Relaxed structures from a DFT study of these cases:
- MoO2Cl2 adsorbed on a full inhibitor layer of benzaldehyde (bound by benzaldehyde → C7H5O* + ½ H2; 2.0 per nm²), less one molecule per cell, on bare Mo(110)
- the reaction MoO2Cl2 → MoO2Cl* + Cl* at a full inhibitor layer of benzaldehyde (bound by benzaldehyde → C7H5O* + ½ H2; 2.0 per nm²), less one molecule per cell, on bare Mo(110)
- the reaction MoO2Cl2 → MoO2Cl* + Cl* at a full inhibitor layer of benzaldehyde (bound by benzaldehyde → C7H5O* + ½ H2; 2.0 per nm²) on bare Mo(110)
- MoO2Cl2 adsorbed on a full inhibitor layer of benzaldehyde (bound by benzaldehyde → C7H5O* + ½ H2; 2.0 per nm²) on bare Mo(110)

They can include metastable forms and reference structures, such as a clean host or a free molecule. Learned potentials proposed many of the starting structures, and made any amorphous part.

A slab (C14Cl2H10Mo89O4), relaxed in r2SCAN+rVV10 with the first 44 atoms held:
119
Lattice="12.9631 0 0 -6.1003 11.8623 0 0 0 22.5" pbc="T T F"
Mo 6.482 0 6
Mo 9.15 0.539 6
Mo 11.819 1.078 6
Mo 1.525 1.618 6
Mo 4.194 2.157 6
Mo 6.863 2.696 6
Mo 9.532 3.235 6
Mo -0.762 3.774 6
Mo 1.906 4.314 6
Mo 4.575 4.853 6
Mo 7.244 5.392 6
Mo -3.05 5.931 6
Mo -0.381 6.47 6
Mo 2.288 7.01 6
Mo 4.957 7.549 6
Mo 7.625 8.088 6
Mo -2.669 8.627 6
Mo 0 9.166 6
Mo 2.669 9.706 6
Mo 5.338 10.245 6
Mo -4.957 10.784 6
Mo -2.288 11.323 6
Mo 0 0 8.223
Mo 2.669 0.539 8.223
Mo 5.338 1.078 8.223
Mo 8.007 1.618 8.223
Mo 10.676 2.157 8.223
Mo 0.381 2.696 8.223
Mo 3.05 3.235 8.223
Mo 5.719 3.774 8.223
Mo 8.388 4.314 8.223
Mo -1.906 4.853 8.223
Mo 0.763 5.392 8.223
Mo 3.431 5.931 8.223
Mo 6.1 6.47 8.223
Mo 8.769 7.01 8.223
Mo -1.525 7.549 8.223
Mo 1.144 8.088 8.223
Mo 3.813 8.627 8.223
Mo 6.482 9.166 8.223
Mo -3.813 9.706 8.223
Mo -1.144 10.245 8.223
Mo 1.525 10.784 8.223
Mo 4.194 11.323 8.223
Mo 1.526 1.658 10.432
Mo 4.203 2.161 10.441
Mo 9.524 3.234 10.449
Mo -0.767 3.782 10.449
Mo 1.888 4.359 10.402
Mo 0.004 9.151 10.443
Mo 2.675 9.711 10.445
Mo 5.36 10.214 10.402
Mo -4.966 10.795 10.436
Mo -2.29 11.323 10.43
Mo 9.166 0.547 10.475
Mo 11.817 1.059 10.461
Mo 6.844 2.705 10.472
Mo 4.545 4.842 10.482
Mo 7.246 5.386 10.473
Mo 9.902 5.921 10.465
Mo -0.401 6.489 10.469
Mo 2.288 7.026 10.474
Mo 4.978 7.543 10.481
Mo 7.657 8.077 10.502
Mo -2.657 8.638 10.466
Mo 0.395 11.833 10.469
Mo 0.425 2.748 12.545
Mo 2.652 0.533 12.559
Mo 5.329 1.028 12.617
Mo 10.801 2.222 12.65
Mo 5.707 3.734 12.628
Mo 0.778 5.405 12.563
Mo 3.41 5.848 12.617
Mo 6.064 6.389 12.615
Mo -1.572 7.531 12.576
Mo 3.818 8.724 12.646
Mo 1.483 10.707 12.58
Mo 6.84 11.837 12.561
Mo 8.072 1.547 12.68
Mo 2.946 3.214 12.67
Mo 8.381 4.262 12.707
Mo -1.933 4.908 12.67
Mo 8.717 7.099 12.66
Mo 1.19 8.049 12.657
Mo 6.493 9.201 12.667
Mo -3.767 9.808 12.749
Mo -1.115 10.248 12.738
Mo 4.226 11.321 12.685
O 7.087 7.651 13.996
C 9.178 0.405 14.241
C 3.751 1.909 14.191
O 5.076 2.397 14.227
O 7.864 0.039 14.323
C 3.668 0.547 14.701
C 9.385 1.782 14.685
C 8.261 2.711 14.796
C 10.955 3.678 14.844
C 9.848 4.602 14.821
Mo 5.253 8.232 14.814
C -3.679 11.676 14.778
C -1.17 11.658 14.765
C 10.738 2.262 14.86
C 8.493 4.119 14.945
Cl 4.905 5.735 14.904
Cl 2.679 8.282 14.924
C -2.421 9.54 14.973
C -3.672 10.225 14.973
C -1.177 10.241 14.987
H 5.816 0.323 15.096
H 1.548 0.356 15.128
H 7.301 2.329 15.127
H -1.051 4.041 15.206
H 10.037 5.611 15.172
H 11.46 1.598 15.316
H -2.41 8.498 15.278
H 7.758 4.734 15.449
H -4.529 9.757 15.447
H -0.304 9.762 15.409
O 5.57 9.492 15.892

A slab (C14H10Mo88O2), relaxed in r2SCAN+rVV10 with the first 44 atoms held:
114
Lattice="12.9631 0 0 -6.1003 11.8623 0 0 0 22.5" pbc="T T F"
Mo 6.482 0 6
Mo 9.15 0.539 6
Mo 11.819 1.078 6
Mo 1.525 1.618 6
Mo 4.194 2.157 6
Mo 6.863 2.696 6
Mo 9.532 3.235 6
Mo -0.762 3.774 6
Mo 1.906 4.314 6
Mo 4.575 4.853 6
Mo 7.244 5.392 6
Mo -3.05 5.931 6
Mo -0.381 6.47 6
Mo 2.288 7.01 6
Mo 4.957 7.549 6
Mo 7.625 8.088 6
Mo -2.669 8.627 6
Mo 0 9.166 6
Mo 2.669 9.706 6
Mo 5.338 10.245 6
Mo -4.957 10.784 6
Mo -2.288 11.323 6
Mo 0 0 8.223
Mo 2.669 0.539 8.223
Mo 5.338 1.078 8.223
Mo 8.007 1.618 8.223
Mo 10.676 2.157 8.223
Mo 0.381 2.696 8.223
Mo 3.05 3.235 8.223
Mo 5.719 3.774 8.223
Mo 8.388 4.314 8.223
Mo -1.906 4.853 8.223
Mo 0.763 5.392 8.223
Mo 3.431 5.931 8.223
Mo 6.1 6.47 8.223
Mo 8.769 7.01 8.223
Mo -1.525 7.549 8.223
Mo 1.144 8.088 8.223
Mo 3.813 8.627 8.223
Mo 6.482 9.166 8.223
Mo -3.813 9.706 8.223
Mo -1.144 10.245 8.223
Mo 1.525 10.784 8.223
Mo 4.194 11.323 8.223
Mo 11.817 1.041 10.441
Mo 9.537 3.238 10.445
Mo 1.875 4.35 10.411
Mo 7.238 5.396 10.438
Mo 5.356 10.199 10.404
Mo -4.956 10.779 10.448
Mo 9.141 0.534 10.459
Mo 1.531 1.644 10.466
Mo 4.188 2.155 10.481
Mo 6.851 2.721 10.467
Mo -0.759 3.766 10.451
Mo 4.552 4.855 10.468
Mo 9.898 5.915 10.461
Mo -0.413 6.472 10.476
Mo 2.277 7.023 10.459
Mo 4.961 7.54 10.46
Mo 7.654 8.078 10.462
Mo -2.652 8.641 10.464
Mo 0.014 9.178 10.453
Mo 2.685 9.715 10.483
Mo -2.275 11.326 10.452
Mo 0.396 11.855 10.479
Mo 6.811 11.811 12.54
Mo 8.03 1.643 12.628
Mo 10.723 2.158 12.567
Mo 0.41 2.722 12.569
Mo 5.761 3.887 12.627
Mo 0.786 5.389 12.578
Mo 3.418 5.918 12.6
Mo 6.085 6.473 12.59
Mo 8.778 7.038 12.572
Mo -1.495 7.523 12.562
Mo 1.158 8.098 12.597
Mo 3.825 8.625 12.597
Mo 6.466 9.149 12.573
Mo 1.526 10.76 12.649
Mo 2.545 0.482 12.652
Mo 5.278 1.158 12.676
Mo 3.039 3.277 12.68
Mo 8.379 4.309 12.742
Mo -1.896 4.867 12.741
Mo -3.8 9.669 12.666
Mo -1.107 10.288 12.746
Mo 4.279 11.292 12.676
O 8.205 0.25 14.24
C 9.537 0.7 14.196
C 4.159 2.308 14.243
O 5.48 2.659 14.33
C 3.946 0.934 14.686
C 9.652 2.064 14.696
C 5.067 0.007 14.817
C 10.928 2.73 14.801
C 8.422 2.862 14.769
C -2.617 9.973 14.827
C -3.727 10.897 14.827
C 2.593 0.453 14.854
C -1.991 4.179 14.964
C 8.484 4.277 14.984
C 9.763 4.925 14.97
C -1.27 10.467 14.978
H 6.027 0.391 15.146
H 7.514 2.367 15.09
H 11.761 2.145 15.179
H -2.808 8.966 15.183
H -4.686 10.537 15.185
H 1.867 1.113 15.309
H 9.8 5.961 15.286
H -1.107 4.626 15.404
H 7.639 4.787 15.428
H -0.537 9.856 15.487

A slab (C14Cl2H10Mo89O4), relaxed in r2SCAN+rVV10 with the first 44 atoms held:
119
Lattice="12.9631 0 0 -6.1003 11.8623 0 0 0 22.5" pbc="T T F"
Mo 6.482 0 6
Mo 9.15 0.539 6
Mo 11.819 1.078 6
Mo 1.525 1.618 6
Mo 4.194 2.157 6
Mo 6.863 2.696 6
Mo 9.532 3.235 6
Mo -0.762 3.774 6
Mo 1.906 4.314 6
Mo 4.575 4.853 6
Mo 7.244 5.392 6
Mo -3.05 5.931 6
Mo -0.381 6.47 6
Mo 2.288 7.01 6
Mo 4.957 7.549 6
Mo 7.625 8.088 6
Mo -2.669 8.627 6
Mo 0 9.166 6
Mo 2.669 9.706 6
Mo 5.338 10.245 6
Mo -4.957 10.784 6
Mo -2.288 11.323 6
Mo 0 0 8.223
Mo 2.669 0.539 8.223
Mo 5.338 1.078 8.223
Mo 8.007 1.618 8.223
Mo 10.676 2.157 8.223
Mo 0.381 2.696 8.223
Mo 3.05 3.235 8.223
Mo 5.719 3.774 8.223
Mo 8.388 4.314 8.223
Mo -1.906 4.853 8.223
Mo 0.763 5.392 8.223
Mo 3.431 5.931 8.223
Mo 6.1 6.47 8.223
Mo 8.769 7.01 8.223
Mo -1.525 7.549 8.223
Mo 1.144 8.088 8.223
Mo 3.813 8.627 8.223
Mo 6.482 9.166 8.223
Mo -3.813 9.706 8.223
Mo -1.144 10.245 8.223
Mo 1.525 10.784 8.223
Mo 4.194 11.323 8.223
Mo 9.152 0.534 10.444
Mo 11.824 1.047 10.425
Mo 9.536 3.24 10.439
Mo 1.859 4.336 10.417
Mo 4.586 4.821 10.426
Mo 7.242 5.384 10.427
Mo 2.256 7.047 10.446
Mo 5.355 10.19 10.427
Mo -4.953 10.785 10.437
Mo -2.271 11.321 10.447
Mo 1.541 1.645 10.478
Mo 4.187 2.148 10.481
Mo 6.858 2.709 10.475
Mo -0.765 3.781 10.461
Mo 9.89 5.923 10.459
Mo -0.411 6.485 10.482
Mo 4.951 7.54 10.457
Mo 7.641 8.077 10.477
Mo -2.649 8.641 10.459
Mo 0.009 9.175 10.468
Mo 2.678 9.721 10.469
Mo 0.404 11.852 10.479
Mo 3.389 5.827 12.507
Mo 2.568 0.449 12.648
Mo 8.011 1.677 12.62
Mo 10.699 2.174 12.578
Mo 0.341 2.64 12.57
Mo 5.726 3.901 12.645
Mo 8.805 7.036 12.561
Mo -1.484 7.516 12.573
Mo 1.183 8.03 12.643
Mo 6.515 9.201 12.629
Mo 1.546 10.787 12.608
Mo 6.819 11.826 12.554
Mo 5.254 1.156 12.676
Mo 8.352 4.327 12.735
Mo -1.932 4.885 12.726
Mo 0.791 5.362 12.676
Mo 6.071 6.496 12.659
Mo 3.801 8.729 12.688
Mo -3.811 9.66 12.66
Mo -1.092 10.27 12.721
Mo 4.287 11.354 12.658
Mo 3.033 3.236 12.811
O 5.427 8.036 13.971
O 8.2 0.261 14.218
C 9.522 0.734 14.192
C 4.222 2.235 14.277
O 5.521 2.618 14.34
Cl 1.255 3.731 14.595
C 4.001 0.864 14.703
C 9.611 2.099 14.698
Mo 4.195 6.528 14.726
C 10.873 2.78 14.816
C 8.372 2.879 14.766
C -2.569 9.909 14.824
C -3.677 10.834 14.832
C -0.98 11.795 14.813
C 2.641 0.391 14.857
C -2.067 4.23 14.945
C 9.674 4.962 14.939
C 8.409 4.294 14.978
Cl 2.621 8.481 14.954
C -1.22 10.396 14.967
H 6.084 0.313 15.133
H 7.47 2.372 15.086
H 11.713 2.211 15.195
H -2.76 8.9 15.172
H -4.633 10.475 15.201
H 1.922 1.043 15.332
H 9.701 6.001 15.251
H -1.193 4.699 15.384
H 7.551 4.79 15.414
H -0.482 9.774 15.457
O 4.321 5.263 15.852
